Relaxed structures from a DFT study of these cases:
- bis(ethylcyclopentadienyl)ruthenium adsorbed on a full inhibitor layer of butylphosphonic acid (bound by BuPO3H2 → PC4H10O3* + ½ H2; 5.4 per nm²) on bare W(110)
- the reaction Ru(EtCp)2 → C14H17Ru* + H* (by C-H scission; Ru(EtCp)2 = bis(ethylcyclopentadienyl)ruthenium) at a full inhibitor layer of butylphosphonic acid (bound by BuPO3H2 → PC4H10O3* + ½ H2; 5.4 per nm²) on bare W(110)
- the reaction [C4H10O3P]H* + Ru(EtCp)2 → [C4H10O3P]Ru(EtCp)* + EtCpH (Ru(EtCp)2 = bis(ethylcyclopentadienyl)ruthenium) at a full inhibitor layer of butylphosphonic acid (bound by BuPO3H2 → PC4H10O3* + ½ H2; 5.4 per nm²) on bare W(110)
- the reaction Ru(EtCp)2 → Ru(EtCp)* + EtCp* (Ru(EtCp)2 = bis(ethylcyclopentadienyl)ruthenium) at a full inhibitor layer of butylphosphonic acid (bound by BuPO3H2 → PC4H10O3* + ½ H2; 5.4 per nm²) on bare W(110)
- bis(ethylcyclopentadienyl)ruthenium adsorbed on a full inhibitor layer of butylphosphonic acid (bound by BuPO3H2 → PC4H10O3* + ½ H2; 5.4 per nm²), less one molecule per cell, on bare W(110)
- the reaction Ru(EtCp)2 → C14H17Ru* + H* (by C-H scission; Ru(EtCp)2 = bis(ethylcyclopentadienyl)ruthenium) at a full inhibitor layer of butylphosphonic acid (bound by BuPO3H2 → PC4H10O3* + ½ H2; 5.4 per nm²), less one molecule per cell, on bare W(110)
- the reaction [C4H10O3P]H* + Ru(EtCp)2 → [C4H10O3P]Ru(EtCp)* + EtCpH (Ru(EtCp)2 = bis(ethylcyclopentadienyl)ruthenium) at a full inhibitor layer of butylphosphonic acid (bound by BuPO3H2 → PC4H10O3* + ½ H2; 5.4 per nm²), less one molecule per cell, on bare W(110)
- the reaction Ru(EtCp)2 → Ru(EtCp)* + EtCp* (Ru(EtCp)2 = bis(ethylcyclopentadienyl)ruthenium) at a full inhibitor layer of butylphosphonic acid (bound by BuPO3H2 → PC4H10O3* + ½ H2; 5.4 per nm²), less one molecule per cell, on bare W(110)

They can include metastable forms and reference structures, such as a clean host or a free molecule. Learned potentials proposed many of the starting structures, and made any amorphous part.

A slab (C42H88O21P7RuW84), relaxed in r2SCAN+rVV10 with the first 42 atoms held:
243
Lattice="12.9382 0 0 -5.9863 11.47 0 0 0 32.5" pbc="T T F"
W 3.862 0.273 6
W 11.586 0.819 6
W 6.373 1.365 6
W 1.159 1.912 6
W 8.883 2.458 6
W 3.669 3.004 6
W -1.545 3.55 6
W 6.179 4.096 6
W 0.965 4.643 6
W 8.69 5.189 6
W 3.476 5.735 6
W -1.738 6.281 6
W 5.986 6.827 6
W 0.772 7.374 6
W 8.497 7.92 6
W 3.283 8.466 6
W -1.931 9.012 6
W 5.793 9.558 6
W 0.579 10.104 6
W -4.635 10.651 6
W 3.09 11.197 6
W 0 0 8.235
W 7.724 0.546 8.235
W 2.51 1.092 8.235
W 10.235 1.639 8.235
W 5.021 2.185 8.235
W -0.193 2.731 8.235
W 7.531 3.277 8.235
W 2.317 3.823 8.235
W 10.042 4.37 8.235
W 4.828 4.916 8.235
W -0.386 5.462 8.235
W 7.338 6.008 8.235
W 2.124 6.554 8.235
W -3.09 7.101 8.235
W 4.635 7.647 8.235
W -0.579 8.193 8.235
W 7.145 8.739 8.235
W 1.931 9.285 8.235
W -3.283 9.832 8.235
W 4.441 10.378 8.235
W -0.772 10.924 8.235
W -1.54 3.547 10.437
W 3.862 0.283 10.469
W 11.587 0.826 10.47
W 6.373 1.367 10.476
W 1.154 1.909 10.475
W 8.895 2.462 10.46
W 3.665 3.014 10.482
W 6.183 4.099 10.481
W 0.97 4.64 10.479
W 8.691 5.189 10.475
W 3.481 5.737 10.483
W -1.728 6.284 10.456
W 5.981 6.82 10.484
W 0.786 7.393 10.465
W 8.489 7.907 10.46
W 3.286 8.46 10.476
W -1.936 9.016 10.454
W 5.787 9.553 10.487
W 0.571 10.101 10.46
W -4.646 10.652 10.463
W 3.078 11.185 10.458
W 7.731 0.551 12.625
W 10.238 1.635 12.571
W 10.062 4.367 12.642
W -0.399 5.453 12.556
W -3.052 7.114 12.646
W -3.311 9.811 12.591
W -0.787 10.928 12.642
W 0.005 0.028 12.68
W 2.538 1.063 12.662
W 5.045 2.196 12.682
W -0.215 2.729 12.702
W 7.566 3.268 12.657
W 2.329 3.832 12.654
W 4.842 4.916 12.735
W 7.377 5.999 12.692
W 2.064 6.569 12.676
W 4.607 7.619 12.689
W -0.586 8.188 12.674
W 7.125 8.724 12.681
W 1.936 9.327 12.676
W 4.442 10.378 12.656
O 5.191 2.23 14.811
O 4.981 5.046 14.841
O 7.624 5.993 14.838
O -3.001 7.099 14.841
O -0.474 8.175 14.805
O 7.022 8.845 14.831
O 1.848 9.297 14.783
O -0.973 10.934 14.843
O 6.89 11.414 14.8
O 2.76 0.845 14.891
O -0.176 2.683 14.856
O 7.591 3.176 14.891
O 1.634 6.779 14.935
O 4.523 7.532 14.885
O -3.256 9.824 14.905
O 2.281 3.495 15.037
O 9.76 4.561 14.951
O 4.747 10.103 14.982
H 2.739 2.613 15.057
H 9.061 3.849 15.057
H -2.907 8.916 15.096
H 4.397 9.173 15.102
H 6.541 0.056 15.232
O 7.249 0.75 15.295
P 9.05 5.978 15.339
P 0.97 8.164 15.296
P 6.341 10.109 15.317
P -2.399 11.121 15.336
P 6.569 2.196 15.437
H 0.869 5.652 15.449
P 0.814 3.423 15.69
P 4.69 6.25 15.715
O 0.427 4.889 15.992
H 2.615 6.267 15.975
O 3.386 6.02 16.57
H 6.591 7.229 16.687
H -1.825 5.041 17.022
H 6.491 5.531 17.046
C 5.908 6.451 17.031
H 11.763 0.766 17.122
H 1.268 1.593 17.083
C 9.129 5.901 17.134
C 0.965 8.325 17.099
H 2.33 9.98 17.098
C 6.398 10.169 17.105
C -2.362 11.092 17.142
C 6.268 2.507 17.183
H 5.956 3.557 17.219
C 1.035 2.644 17.282
H 0.072 8.907 17.349
H 5.368 1.934 17.432
H 8.502 5.05 17.426
H 3.09 8.432 17.401
H 7.458 10.271 17.365
H -1.373 11.453 17.442
H 2.895 0.354 17.502
H 0.834 7.331 17.539
H -1.883 9.005 17.455
H 6.061 9.212 17.511
H -3.593 9.345 17.481
H 3.063 3.319 17.607
H 8.659 6.793 17.554
C 2.209 9.036 17.637
H 4.526 11.113 17.607
C -2.393 5.704 17.678
H -1.857 6.66 17.665
C 5.596 11.324 17.701
H 0.06 2.659 17.779
C -2.621 9.737 17.799
H 8.28 2.761 17.954
C 2.097 3.35 18.125
H 7.614 1.16 18.202
C 7.358 2.226 18.211
H 1.847 4.413 18.193
C 5.349 6.745 18.42
H 4.721 7.643 18.4
H 4.682 5.933 18.727
H 10.063 4.125 19.037
H -0.358 4.436 19.045
C -2.413 5.118 19.086
C 2.16 9.303 19.141
C 11.953 0.068 19.16
H 0.087 0.295 19.227
H 7.068 7.786 19.191
H 11.299 2.128 19.331
C -2.591 9.853 19.318
H 3.089 9.808 19.432
H 1.349 10.013 19.356
H 2.671 1.77 19.474
C 2.25 2.782 19.53
H 7.103 6.057 19.466
C 6.44 6.93 19.469
C 6.878 2.642 19.601
H 6.642 3.713 19.582
H -1.659 10.343 19.628
H -3.402 10.522 19.629
C -1.024 5.005 19.697
H 9.88 5.719 19.737
H 2.716 7.289 19.728
H -3.622 7.984 19.679
H 5.831 10.598 19.709
H 10.081 0.94 19.777
C 11.147 1.166 19.829
H 5.929 2.132 19.809
H -0.571 5.99 19.832
H 0.988 7.61 19.836
H -1.869 7.874 19.808
H 4.116 3.814 19.912
H 1.263 2.68 19.998
C 1.975 8.05 19.989
C -2.729 8.513 20.021
C 3.141 3.674 20.385
H 2.688 4.662 20.506
H 8.817 2.857 20.555
C 7.862 2.355 20.724
H -1.047 4.512 20.672
H 8.062 1.284 20.807
H 11.418 1.282 20.881
C 5.867 7.138 20.864
H 5.25 8.041 20.903
H 1.796 0.462 21.133
H 2.076 8.269 21.054
H -2.81 8.635 21.103
H 7.714 9.434 21.144
H 5.235 6.294 21.151
H 3.311 3.256 21.378
H 6.654 7.239 21.615
H 7.473 2.695 21.685
C 1.129 0.05 21.875
C 7.534 10.201 21.881
H 4.021 1.076 22.196
H 5.648 0.486 22.544
H 0.274 2.825 22.687
H -1.507 9.829 22.722
H 5.266 2.186 22.793
C 4.869 1.173 22.879
C 0.635 0.761 23.014
H 1.94 2.427 23.03
C 6.696 10.084 23.031
C 0.912 2.198 23.325
H 6.134 9.21 23.321
C -2.101 9.879 23.622
H -2.984 7.825 23.749
Ru -4.193 10.491 23.668
C 6.731 11.33 23.729
C -2.885 8.816 24.165
C 4.441 0.875 24.312
C -2.233 11.025 24.473
H 12.187 0.084 24.641
H 3.775 1.663 24.675
C 0.694 2.575 24.784
H 5.323 0.9 24.965
H 0.965 3.616 24.961
H -0.351 2.451 25.073
H 1.298 1.943 25.439
C -3.506 9.293 25.358
C -3.104 10.651 25.546
H -4.16 8.729 26.004
H -3.4 11.292 26.364

A slab (C42H88O21P7RuW84), relaxed in r2SCAN+rVV10 with the first 42 atoms held:
243
Lattice="12.9382 0 0 -5.9863 11.47 0 0 0 32.5" pbc="T T F"
W 3.862 0.273 6
W 11.586 0.819 6
W 6.373 1.365 6
W 1.159 1.912 6
W 8.883 2.458 6
W 3.669 3.004 6
W -1.545 3.55 6
W 6.179 4.096 6
W 0.965 4.643 6
W 8.69 5.189 6
W 3.476 5.735 6
W -1.738 6.281 6
W 5.986 6.827 6
W 0.772 7.374 6
W 8.497 7.92 6
W 3.283 8.466 6
W -1.931 9.012 6
W 5.793 9.558 6
W 0.579 10.104 6
W -4.635 10.651 6
W 3.09 11.197 6
W 0 0 8.235
W 7.724 0.546 8.235
W 2.51 1.092 8.235
W 10.235 1.639 8.235
W 5.021 2.185 8.235
W -0.193 2.731 8.235
W 7.531 3.277 8.235
W 2.317 3.823 8.235
W 10.042 4.37 8.235
W 4.828 4.916 8.235
W -0.386 5.462 8.235
W 7.338 6.008 8.235
W 2.124 6.554 8.235
W -3.09 7.101 8.235
W 4.635 7.647 8.235
W -0.579 8.193 8.235
W 7.145 8.739 8.235
W 1.931 9.285 8.235
W -3.283 9.832 8.235
W 4.441 10.378 8.235
W -0.772 10.924 8.235
W -1.545 3.551 10.435
W 3.863 0.282 10.475
W 11.589 0.833 10.472
W 6.373 1.361 10.478
W 1.157 1.917 10.483
W 8.891 2.462 10.464
W 3.659 2.998 10.474
W 6.181 4.098 10.474
W 0.964 4.635 10.479
W 8.689 5.192 10.474
W 3.476 5.73 10.482
W -1.731 6.284 10.456
W 5.985 6.831 10.472
W 0.788 7.389 10.468
W 8.489 7.909 10.459
W 3.289 8.461 10.477
W -1.932 9.014 10.455
W 5.789 9.557 10.485
W 0.576 10.102 10.467
W -4.644 10.658 10.465
W 3.082 11.183 10.458
W 7.73 0.55 12.64
W 10.242 1.649 12.57
W 7.559 3.277 12.648
W 10.055 4.376 12.648
W 4.838 4.908 12.633
W -0.407 5.453 12.554
W -3.065 7.111 12.648
W -3.307 9.808 12.587
W 0.008 0.03 12.68
W 2.549 1.069 12.699
W 5.045 2.181 12.68
W -0.211 2.735 12.733
W 2.322 3.823 12.7
W 7.357 6.001 12.691
W 2.066 6.566 12.67
W 4.619 7.614 12.675
W -0.581 8.185 12.678
W 7.121 8.724 12.675
W 1.946 9.325 12.681
W 4.445 10.382 12.65
W -0.785 10.919 12.655
O 2.738 0.795 14.837
O 5.226 2.204 14.823
O -0.047 2.725 14.817
O -3.059 7.107 14.834
O -0.467 8.189 14.816
O 7.01 8.835 14.825
O 1.862 9.311 14.809
O 6.899 11.408 14.802
O 7.613 3.16 14.885
O 2.314 3.749 14.879
O 7.562 5.978 14.864
O 4.582 7.469 14.922
O -3.261 9.777 14.862
O -0.989 10.923 14.881
O 9.731 4.58 14.962
O 4.753 4.924 15.043
O 1.64 6.793 14.959
O 4.749 10.137 15.003
O 7.34 0.704 15.101
H 9.047 3.853 15.063
H 3.938 4.348 15.134
H -2.931 8.866 15.072
H 4.35 9.243 15.125
H 0.691 11.442 15.152
P 8.998 5.984 15.344
P 0.974 8.179 15.313
P 6.351 10.105 15.321
P -2.436 11.088 15.324
P 6.627 2.124 15.384
H 0.738 5.638 15.544
P 0.985 3.496 15.607
P 4.59 6.293 15.859
H 2.501 6.377 15.956
O 0.371 4.874 16.073
O 3.266 6.138 16.648
H -1.731 5.424 16.839
H 6.559 7.147 16.767
H 1.444 1.6 16.885
C 9.119 5.939 17.137
C 5.841 6.411 17.135
C 0.984 8.316 17.119
C 6.446 10.133 17.108
H 0.158 10.31 17.147
C -2.566 11.047 17.123
H 11.988 0.774 17.16
C 6.419 2.282 17.161
C 1.259 2.641 17.152
H 6.373 5.459 17.177
H 1.903 10.258 17.19
H 5.903 3.244 17.274
H -3.339 9.044 17.328
H 7.517 10.11 17.341
H 2.48 0.083 17.355
H 4.213 0.204 17.543
H 5.687 1.524 17.458
H 3.328 3.139 17.474
H 8.585 5.04 17.465
H 0.111 7.779 17.506
H 1.867 7.791 17.489
H 6.022 9.205 17.501
C -2.357 5.895 17.598
H 8.586 6.792 17.564
H -1.617 9.162 17.616
C 1.004 9.775 17.589
H 0.304 2.678 17.689
H 8.447 2.84 17.701
H -1.988 6.919 17.697
H 4.695 11.227 17.729
C -2.568 9.673 17.788
C 5.784 11.35 17.752
C 2.372 3.246 18.001
H 8.016 1.199 18.133
C 7.629 2.222 18.088
H 2.205 4.323 18.101
H 4.651 7.684 18.429
C 5.279 6.788 18.508
H -0.049 4.848 18.65
H 10.476 4.095 18.741
C -2.176 5.141 18.909
H 4.613 5.996 18.863
C 0.972 9.924 19.109
C 12.254 0.062 19.184
H 0.397 0.247 19.168
H 7.011 7.865 19.199
H 2.823 1.591 19.303
C -2.851 9.793 19.283
H 11.68 2.14 19.4
C 2.47 2.626 19.39
H 6.913 3.756 19.401
C -0.741 5.198 19.419
H 3.121 9.959 19.397
H -3.82 10.289 19.41
H 0.813 10.981 19.357
C 7.214 2.703 19.479
C 6.379 7.033 19.535
H 0.106 9.384 19.513
H 7.036 6.156 19.584
H -3.597 7.778 19.551
H 2.399 8.365 19.64
H -2.864 5.527 19.672
H -0.452 6.223 19.668
H -2.109 10.457 19.745
H 6.131 10.592 19.734
H 6.311 2.158 19.779
H 1.468 2.571 19.833
C 2.244 9.436 19.794
C 11.551 1.186 19.92
H 4.389 3.516 19.875
H 10.48 0.99 19.98
H -1.896 7.963 19.957
C -2.871 8.455 20.006
H 9.211 3.026 20.267
C 3.39 3.419 20.308
H -0.604 4.587 20.315
H 2.997 4.428 20.461
C 8.274 2.55 20.556
H 8.481 1.495 20.752
H 11.933 1.302 20.938
C 5.818 7.337 20.918
H 5.207 8.244 20.902
H 2.212 9.61 20.872
H 2.151 0.418 21.064
H -3.137 8.582 21.056
H 3.498 2.948 21.287
H 5.185 6.518 21.268
H 7.65 9.644 21.414
H 7.948 3.001 21.496
H 6.614 7.481 21.652
H 0.06 11.363 21.826
C 1.576 0.164 21.939
H 4.549 0.826 21.872
C -5.18 10.447 22.125
H 6.104 1.616 22.183
C 5.528 0.705 22.342
H -1.277 9.422 22.297
C 1.433 0.97 23.108
H 1.888 1.936 23.264
C -1.7 9.566 23.28
C 7.145 10.522 23.411
H -2.891 7.695 23.583
Ru -3.622 10.536 23.652
C 5.372 0.41 23.829
H 6.488 9.784 23.845
C 0.578 0.284 24.03
C -2.559 8.651 23.958
C -1.491 10.704 24.121
H 6.362 0.234 24.268
H 4.964 1.286 24.342
H 12.027 1.233 25.197
C -2.883 9.213 25.229
C 0.08 0.788 25.348
C -2.224 10.474 25.329
H 1.078 2.717 25.405
C 0.992 1.812 26.01
H -3.504 8.758 25.985
H 6.882 11.404 26.014
H 1.995 1.404 26.144
H -2.252 11.139 26.179
H 0.604 2.106 26.986

A slab (C28H70O21P7W84), relaxed in r2SCAN+rVV10 with the first 42 atoms held:
210
Lattice="12.9382 0 0 -5.9863 11.47 0 0 0 30" pbc="T T F"
W 3.862 0.273 6
W 11.586 0.819 6
W 6.373 1.365 6
W 1.159 1.912 6
W 8.883 2.458 6
W 3.669 3.004 6
W -1.545 3.55 6
W 6.179 4.096 6
W 0.965 4.643 6
W 8.69 5.189 6
W 3.476 5.735 6
W -1.738 6.281 6
W 5.986 6.827 6
W 0.772 7.374 6
W 8.497 7.92 6
W 3.283 8.466 6
W -1.931 9.012 6
W 5.793 9.558 6
W 0.579 10.104 6
W -4.635 10.651 6
W 3.09 11.197 6
W 0 0 8.235
W 7.724 0.546 8.235
W 2.51 1.092 8.235
W 10.235 1.639 8.235
W 5.021 2.185 8.235
W -0.193 2.731 8.235
W 7.531 3.277 8.235
W 2.317 3.823 8.235
W 10.042 4.37 8.235
W 4.828 4.916 8.235
W -0.386 5.462 8.235
W 7.338 6.008 8.235
W 2.124 6.554 8.235
W -3.09 7.101 8.235
W 4.635 7.647 8.235
W -0.579 8.193 8.235
W 7.145 8.739 8.235
W 1.931 9.285 8.235
W -3.283 9.832 8.235
W 4.441 10.378 8.235
W -0.772 10.924 8.235
W -1.545 3.551 10.435
W 3.863 0.281 10.475
W 11.589 0.833 10.472
W 6.373 1.361 10.478
W 1.157 1.917 10.483
W 8.891 2.462 10.464
W 3.659 2.998 10.474
W 6.181 4.098 10.474
W 0.964 4.635 10.479
W 8.689 5.192 10.474
W 3.476 5.73 10.482
W -1.731 6.284 10.456
W 5.985 6.831 10.472
W 0.788 7.389 10.468
W 8.489 7.908 10.459
W 3.289 8.46 10.477
W -1.932 9.014 10.455
W 5.789 9.557 10.485
W 0.576 10.102 10.467
W -4.644 10.658 10.465
W 3.083 11.183 10.458
W 7.73 0.549 12.64
W 10.242 1.648 12.57
W 7.56 3.278 12.648
W 10.055 4.376 12.648
W 4.838 4.907 12.633
W -0.407 5.453 12.554
W -3.065 7.112 12.649
W -3.307 9.808 12.588
W 4.446 10.381 12.65
W 0.007 0.029 12.68
W 2.548 1.068 12.699
W 5.045 2.18 12.679
W -0.211 2.735 12.732
W 2.321 3.822 12.699
W 7.357 6 12.691
W 2.066 6.565 12.672
W 4.619 7.613 12.674
W -0.581 8.185 12.677
W 7.121 8.723 12.677
W 1.947 9.325 12.68
W -0.785 10.918 12.655
O 2.738 0.795 14.834
O 5.228 2.202 14.822
O -0.051 2.725 14.816
O -3.058 7.11 14.837
O -0.465 8.185 14.813
O 7.012 8.832 14.826
O 1.863 9.309 14.808
O 6.9 11.407 14.802
O 7.615 3.16 14.885
O 2.311 3.745 14.882
O 7.563 5.978 14.863
O 4.582 7.464 14.923
O -3.262 9.777 14.868
O -0.99 10.922 14.881
O 9.734 4.583 14.966
O 4.751 4.918 15.037
O 1.644 6.791 14.952
O 4.755 10.133 15.013
O 7.342 0.703 15.098
H 9.051 3.856 15.066
H 3.937 4.341 15.131
H -2.932 8.866 15.078
H 4.357 9.238 15.13
H 0.695 11.44 15.152
P 8.998 5.986 15.346
P 0.976 8.175 15.309
P 6.357 10.103 15.324
P -2.436 11.089 15.324
P 6.63 2.123 15.383
H 0.735 5.637 15.539
P 0.981 3.495 15.608
P 4.59 6.286 15.855
H 2.504 6.368 15.957
O 0.368 4.875 16.072
O 3.266 6.129 16.646
H 6.564 7.129 16.755
H 1.41 1.595 16.892
H -1.735 5.423 16.862
C 9.113 5.945 17.14
C 5.844 6.399 17.129
C 0.985 8.307 17.114
C 6.467 10.134 17.112
C -2.563 11.065 17.123
H 11.978 0.768 17.154
C 6.42 2.276 17.16
C 1.242 2.64 17.156
H 6.37 5.443 17.173
H 1.913 10.245 17.18
H 0.168 10.304 17.165
H 5.908 3.24 17.277
H 7.541 10.125 17.334
H 2.486 0.108 17.353
H 5.681 1.521 17.447
H -3.357 9.076 17.387
H 4.22 0.225 17.531
H 3.319 3.092 17.49
H 8.58 5.044 17.465
H 0.107 7.777 17.499
H 1.862 7.772 17.484
H 6.057 9.202 17.51
C -2.366 5.905 17.61
H 8.576 6.795 17.565
H -1.625 9.175 17.619
C 1.019 9.763 17.59
H 0.285 2.695 17.688
H 8.439 2.835 17.736
H -1.997 6.93 17.7
C -2.563 9.703 17.811
H 4.711 11.206 17.753
C 5.798 11.345 17.758
C 2.361 3.229 18.007
H 8.015 1.177 18.113
C 7.621 2.199 18.095
H 2.22 4.312 18.09
H 4.658 7.681 18.412
C 5.289 6.789 18.5
H -0.075 4.84 18.669
H 10.436 4.125 18.783
C -2.196 5.167 18.933
H 4.628 5.999 18.871
H 0.42 0.302 19.148
H 7.038 7.865 19.143
C 1.013 9.899 19.111
C 12.283 0.089 19.181
H 2.731 1.578 19.349
H 11.662 2.158 19.35
C -2.788 9.86 19.313
C 2.434 2.632 19.407
H 6.883 3.687 19.45
C -0.759 5.209 19.437
H 3.166 9.931 19.36
H 0.86 10.952 19.373
C 7.186 2.632 19.495
C 6.395 7.056 19.514
H 0.156 9.354 19.525
H -3.739 10.381 19.471
H 7.04 6.172 19.595
H 2.451 8.335 19.599
H -2.875 5.578 19.691
H -0.454 6.232 19.673
H -3.576 7.874 19.672
H -2.012 10.516 19.724
H 6.187 10.627 19.75
H 6.28 2.076 19.762
H 4.388 3.462 19.846
C 2.297 9.403 19.768
C 11.556 1.215 19.894
H 1.432 2.641 19.854
H 10.49 0.997 19.961
H -1.847 8.018 19.971
C -2.803 8.538 20.065
C 3.398 3.399 20.302
H -0.627 4.607 20.339
H 9.153 2.973 20.352
H 3.044 4.423 20.457
C 8.227 2.444 20.585
H 8.47 1.387 20.712
H 5.21 8.314 20.819
H 2.283 9.566 20.847
H 11.932 1.371 20.907
C 5.844 7.426 20.883
H -3 8.685 21.128
H 3.509 2.931 21.282
H 5.234 6.616 21.289
H 7.86 2.816 21.544
H 6.644 7.634 21.596

A slab (C28H70O21P7W84), relaxed in r2SCAN+rVV10 with the first 42 atoms held:
210
Lattice="12.9382 0 0 -5.9863 11.47 0 0 0 30" pbc="T T F"
W 3.862 0.273 6
W 11.586 0.819 6
W 6.373 1.365 6
W 1.159 1.912 6
W 8.883 2.458 6
W 3.669 3.004 6
W -1.545 3.55 6
W 6.179 4.096 6
W 0.965 4.643 6
W 8.69 5.189 6
W 3.476 5.735 6
W -1.738 6.281 6
W 5.986 6.827 6
W 0.772 7.374 6
W 8.497 7.92 6
W 3.283 8.466 6
W -1.931 9.012 6
W 5.793 9.558 6
W 0.579 10.104 6
W -4.635 10.651 6
W 3.09 11.197 6
W 0 0 8.235
W 7.724 0.546 8.235
W 2.51 1.092 8.235
W 10.235 1.639 8.235
W 5.021 2.185 8.235
W -0.193 2.731 8.235
W 7.531 3.277 8.235
W 2.317 3.823 8.235
W 10.042 4.37 8.235
W 4.828 4.916 8.235
W -0.386 5.462 8.235
W 7.338 6.008 8.235
W 2.124 6.554 8.235
W -3.09 7.101 8.235
W 4.635 7.647 8.235
W -0.579 8.193 8.235
W 7.145 8.739 8.235
W 1.931 9.285 8.235
W -3.283 9.832 8.235
W 4.441 10.378 8.235
W -0.772 10.924 8.235
W -1.538 3.548 10.437
W 3.075 11.186 10.45
W 3.859 0.286 10.476
W 11.59 0.825 10.47
W 6.369 1.37 10.479
W 1.157 1.907 10.482
W 8.897 2.464 10.452
W 3.668 3.012 10.494
W 6.181 4.1 10.481
W 0.972 4.637 10.48
W 8.691 5.189 10.475
W 3.481 5.735 10.481
W -1.728 6.284 10.452
W 5.982 6.819 10.484
W 0.786 7.392 10.461
W 8.487 7.909 10.462
W 3.286 8.46 10.474
W -1.936 9.019 10.454
W 5.79 9.552 10.488
W 0.57 10.1 10.454
W -4.646 10.653 10.467
W 7.739 0.544 12.601
W 10.239 1.636 12.563
W 7.569 3.263 12.649
W 10.065 4.37 12.64
W -0.401 5.452 12.553
W -3.054 7.112 12.639
W -3.308 9.813 12.596
W 4.436 10.379 12.646
W -0.776 10.937 12.643
W 0.004 0.029 12.689
W 2.538 1.061 12.682
W 5.047 2.198 12.712
W -0.215 2.729 12.707
W 2.328 3.825 12.66
W 4.839 4.915 12.739
W 7.375 6.002 12.691
W 2.061 6.564 12.669
W 4.602 7.617 12.681
W -0.584 8.19 12.664
W 7.121 8.73 12.691
W 1.935 9.325 12.676
O 7.631 3.171 14.807
O 4.979 5.069 14.843
O 7.618 6.007 14.839
O -3.001 7.111 14.816
O -0.475 8.178 14.794
O 1.861 9.264 14.8
O -0.933 10.945 14.795
O 6.838 11.427 14.816
O 5.223 2.267 14.911
O -0.203 2.68 14.854
O 1.616 6.748 14.897
O 4.488 7.546 14.863
O 6.979 8.874 14.885
O -3.212 9.784 14.893
O 4.684 10.104 14.885
O 2.783 0.798 14.987
O 9.749 4.581 14.988
H 4.326 9.181 15.037
H 2.702 2.595 15.12
O 2.25 3.48 15.103
H 9.03 3.876 15.052
H -2.884 8.865 15.079
H 6.5 0.122 15.268
P 9.045 6.002 15.338
P 0.968 8.133 15.291
P 6.259 10.132 15.324
P -2.349 11.068 15.346
O 7.228 0.78 15.447
H 0.833 5.638 15.428
P 6.62 2.254 15.486
P 0.765 3.424 15.711
P 4.667 6.275 15.707
H 2.593 6.245 15.941
O 0.377 4.896 15.981
O 3.361 6.037 16.555
H 6.485 7.367 16.718
H 11.526 0.881 16.937
H 6.538 5.658 16.981
C 5.873 6.515 17.021
H 4.158 11.291 17.03
H 1.177 1.62 17.146
C 9.122 6.052 17.131
C 0.936 8.206 17.106
C 6.052 10.263 17.108
C -2.12 10.857 17.114
C 6.686 2.802 17.202
H 6.255 3.806 17.186
H -1.37 10.061 17.19
H 1.533 10.276 17.154
C 0.9 2.665 17.321
H -1.92 5.04 17.307
H -1.791 6.776 17.285
H 7.758 2.915 17.402
H -0.113 8.325 17.393
C 5.156 11.46 17.446
H 4.354 0.295 17.471
H 8.512 5.232 17.521
H 8.645 6.983 17.455
H 1.259 7.239 17.502
H 2.832 9.163 17.487
H 5.607 9.332 17.476
H -3.842 9.645 17.571
H 7.033 10.36 17.575
H -0.111 2.66 17.745
C -2.396 5.952 17.678
C 1.771 9.351 17.687
H 2.879 3.382 17.811
H -4.046 11.35 17.935
C -3.328 10.525 17.974
H 4.964 1.968 18.186
C 1.874 3.39 18.247
H 6.398 0.941 18.26
C 6.052 1.981 18.313
H 1.592 4.447 18.303
C 5.308 6.683 18.429
H 4.665 7.569 18.477
H 4.654 5.84 18.674
H 9.075 1.169 18.794
H 10.404 2.326 18.809
C 11.026 0.25 18.942
C 10.052 1.383 19.238
C -2.38 5.963 19.202
H 7.094 7.604 19.19
C 1.548 9.548 19.187
H 12.014 0.486 19.357
H 7.023 5.875 19.44
H -0.331 6.629 19.407
H 0.471 9.655 19.373
C -2.933 10.271 19.425
H 4.706 10.804 19.446
H -0.523 4.878 19.451
C 6.416 6.789 19.469
H -2.276 9.394 19.466
H 2.003 10.498 19.49
H 2.338 1.792 19.617
H 9.925 5.149 19.575
H -2.84 6.892 19.564
C 6.377 2.553 19.69
C 1.908 2.802 19.652
H 7.464 2.649 19.79
H 5.976 3.571 19.756
C -0.975 5.823 19.768
H 1.732 7.451 19.758
H -2.33 11.113 19.785
H 0.883 2.682 20.022
H 3.204 8.387 19.956
H -4.746 9.228 20
C 2.117 8.429 20.05
H 3.72 3.832 20.248
H 9.911 1.534 20.311
C -4.134 10.069 20.336
H -4.774 10.956 20.342
C 2.7 3.68 20.611
H 2.235 4.666 20.7
H 6.255 0.691 20.791
H 4.744 1.602 20.753
C 5.83 1.698 20.824
H -0.968 5.849 20.859
C 5.89 7.014 20.878
H 5.36 7.967 20.951
H 1.88 8.577 21.106
H 5.186 6.226 21.162
H -3.831 9.868 21.365
H 2.761 3.244 21.609
H 6.697 7.025 21.613
H 6.061 2.13 21.8
